Relaxed surfaces of WNb5Li6OF35 (P1)

Miller indices refer to the conventional cell with roughly a = 8.6 Å, b = 8.6 Å, c = 9.6 Å, alpha = 98.5°, beta = 72.8°, gamma = 120.0°. A slab's termination, or an adsorbate's site, needn't be the most stable one. Unless it was free, the lattice is the bulk crystal's, which may come from another functional.

A (001) slab (70 F, 12 Li, 10 Nb, 2 O and 2 W atoms), relaxed in r2SCAN+rVV10 with the first 42 atoms held:
96
Lattice="8.5826 0 0 -4.2957 7.4396 0 0 0 30.721" pbc="T T F"
F 1.407 0.948 11.849
F 4.353 0.78 11.871
F 7.048 0.779 11.872
F 0.061 3.271 11.875
F 2.753 3.27 11.874
O 5.699 3.467 11.921
F -1.539 5.734 11.891
F 4.351 5.735 11.893
F 1.406 5.889 11.87
W 5.698 4.836 13.025
Nb 5.7 0.002 13.138
Nb 1.407 2.476 13.133
F -2.882 6.517 13.922
F 5.703 1.589 14.093
F 0.023 1.705 14.087
F 2.788 1.697 14.083
F 1.412 4.067 14.081
F -1.537 4.241 14.126
F 4.348 4.242 14.124
F 2.771 6.646 14.093
F 0.031 6.651 14.088
F 1.449 0.805 16.595
F 4.197 0.8 16.601
F 7.107 0.908 16.613
F -0.099 3.289 16.608
F 5.741 3.293 16.607
F 2.822 3.382 16.605
F 1.449 5.762 16.601
F 4.196 5.764 16.615
F -1.479 5.854 16.609
Nb 2.818 0.007 17.547
Nb 7.111 2.496 17.561
Nb 2.82 4.969 17.558
F 2.819 1.564 18.814
F -0.122 1.72 18.821
F 5.76 1.721 18.822
F -1.473 4.042 18.839
F 1.471 4.192 18.823
F 4.165 4.191 18.826
F 2.815 6.523 18.819
F -2.824 6.679 18.817
F -0.128 6.678 18.816
F 4.334 0.786 7.47
F 7.066 0.786 7.47
F 1.408 0.901 7.473
F 0.042 3.271 7.466
F 2.773 3.272 7.466
F 5.697 3.392 7.477
F -1.522 5.765 7.475
F 4.333 5.764 7.475
F 1.405 5.857 7.477
Nb 1.407 2.482 8.415
Nb 5.697 4.971 8.422
Nb 1.405 7.438 8.42
F 5.7 1.555 9.663
F 0.058 1.71 9.665
F 2.757 1.71 9.664
F 1.407 4.039 9.665
F -1.533 4.195 9.666
F 4.346 4.195 9.667
F -2.886 6.516 9.688
F 0.057 6.663 9.673
F 2.753 6.663 9.673
Li 2.842 0.02 10.78
Li 8.558 0.02 10.779
Li 4.278 2.481 10.77
Li 7.12 2.481 10.771
Li -0.012 4.954 10.761
Li 2.824 4.953 10.762
Li 5.689 0.01 19.925
Li 8.532 0.01 19.926
Li 1.402 2.48 19.913
Li 4.235 2.479 19.913
Li -0.04 4.987 19.93
Li 5.674 4.986 19.931
F 1.472 0.8 21.028
F 4.166 0.8 21.027
F -0.125 3.255 21.039
F 5.761 3.254 21.04
F 2.817 3.418 21.022
F 1.468 5.748 21.024
F 4.164 5.748 21.024
F -1.475 5.921 20.998
O 7.11 1.002 21.08
W 7.11 2.368 22.165
Nb 2.82 0.005 22.273
Nb 2.816 4.97 22.279
F -1.473 4.06 23.014
F 2.82 1.591 23.211
F 1.453 4.182 23.223
F 4.181 4.182 23.223
F 2.816 6.55 23.227
F -2.853 6.677 23.221
F -0.099 6.678 23.221
F -0.138 1.797 23.269
F 5.775 1.797 23.27

A (001) slab (105 F, 18 Li, 15 Nb, 3 O and 3 W atoms), relaxed in r2SCAN+rVV10 with the first 48 atoms held:
144
Lattice="8.5826 0 0 -4.2957 7.4396 0 0 0 39.926" pbc="T T F"
F 1.449 0.805 16.595
F 4.197 0.8 16.601
F 7.107 0.908 16.613
F -0.099 3.289 16.608
F 5.741 3.293 16.607
F 2.822 3.382 16.605
F 1.449 5.762 16.601
F 4.196 5.764 16.615
F -1.479 5.854 16.609
Nb 2.818 0.007 17.547
Nb 7.111 2.496 17.561
Nb 2.82 4.969 17.558
F 2.819 1.564 18.814
F -0.122 1.72 18.821
F 5.76 1.721 18.822
F -1.473 4.042 18.839
F 1.471 4.192 18.823
F 4.165 4.191 18.826
F 2.815 6.523 18.819
F -2.824 6.679 18.817
F -0.128 6.678 18.816
Li 5.692 0.009 19.947
Li 8.529 0.009 19.948
Li 1.402 2.479 19.932
Li 4.235 2.478 19.933
Li -0.041 4.989 19.951
Li 5.674 4.989 19.951
F 1.473 0.798 21.08
F 4.165 0.797 21.079
O 7.111 0.994 21.126
F -0.127 3.261 21.096
F 5.763 3.262 21.098
F 2.817 3.416 21.075
F 1.469 5.746 21.076
F 4.164 5.746 21.077
F -1.477 5.914 21.054
W 7.109 2.363 22.23
Nb 2.819 0.003 22.338
Nb 2.816 4.968 22.343
F -1.47 4.044 23.127
F 2.824 1.594 23.286
F -0.125 1.768 23.331
F 5.76 1.769 23.329
F 1.443 4.178 23.293
F 4.183 4.173 23.298
F 2.819 6.556 23.298
F -2.861 6.672 23.292
F -0.096 6.663 23.288
F 4.331 0.777 7.619
F 7.062 0.778 7.619
F 1.405 0.892 7.623
F 0.038 3.263 7.615
F 2.77 3.264 7.615
F 5.694 3.384 7.625
F -1.526 5.757 7.623
F 1.402 5.848 7.626
F 4.329 5.756 7.624
Nb 1.404 2.473 8.564
Nb 5.694 4.963 8.571
Nb 1.401 7.429 8.569
F 5.696 1.547 9.811
F 0.055 1.702 9.813
F 2.754 1.702 9.813
F 1.403 4.03 9.814
F -1.536 4.186 9.813
F 4.342 4.186 9.815
F -2.89 6.508 9.836
F 0.053 6.655 9.822
F 2.749 6.655 9.822
Li 2.838 0.011 10.929
Li 8.555 0.011 10.928
Li 4.274 2.473 10.917
Li 7.116 2.473 10.917
Li -0.016 4.946 10.91
Li 2.82 4.945 10.911
F 4.351 0.772 12.017
F 7.042 0.771 12.017
F 1.403 0.944 11.997
F 0.059 3.263 12.022
F 2.748 3.262 12.022
F -1.547 5.723 12.037
F 4.351 5.724 12.04
F 1.401 5.884 12.016
O 5.696 3.466 12.068
W 5.694 4.826 13.16
Nb 1.403 2.469 13.271
Nb 1.401 7.435 13.275
F -2.881 6.506 14.037
F 5.701 1.584 14.209
F 0.016 1.701 14.205
F 2.784 1.688 14.203
F 1.41 4.062 14.198
F -1.545 4.241 14.248
F 4.348 4.244 14.246
F 0.028 6.647 14.206
F 2.77 6.639 14.207
F 1.313 0.82 25.692
F 7.158 0.826 25.692
F 4.235 0.917 25.692
F 2.864 3.294 25.692
F 5.61 3.296 25.703
F -0.068 3.388 25.695
F -1.429 5.78 25.68
F 1.314 5.768 25.688
F 4.225 5.88 25.699
Nb 8.525 0.027 26.633
Nb 4.235 2.502 26.632
Nb -0.064 4.978 26.62
F -0.058 1.571 27.898
F 2.888 1.724 27.883
F 5.579 1.723 27.886
F 4.23 4.054 27.88
F -1.41 4.212 27.876
F 1.285 4.21 27.874
F -0.063 6.534 27.874
F -3.002 6.691 27.876
F 2.879 6.692 27.877
Li 2.817 0.012 28.97
Li 5.649 0.011 28.97
Li 1.375 2.518 28.988
Li 7.089 2.518 28.99
Li 2.807 4.981 28.982
Li 5.651 4.982 28.984
F 1.289 0.785 30.096
F 7.176 0.784 30.097
F 4.232 0.949 30.079
F 2.882 3.279 30.082
F 5.579 3.28 30.082
F -0.061 3.453 30.055
F -1.409 5.771 30.086
F 1.285 5.771 30.085
O 4.229 5.973 30.137
W 4.229 7.339 31.223
Nb 4.231 2.501 31.337
Nb -0.061 4.976 31.331
F -0.059 1.591 32.071
F 2.868 1.713 32.282
F 5.595 1.714 32.281
F 4.23 4.082 32.285
F -1.438 4.207 32.279
F 1.316 4.209 32.278
F -0.062 6.562 32.268
F -3.019 6.768 32.328
F 2.894 6.768 32.328
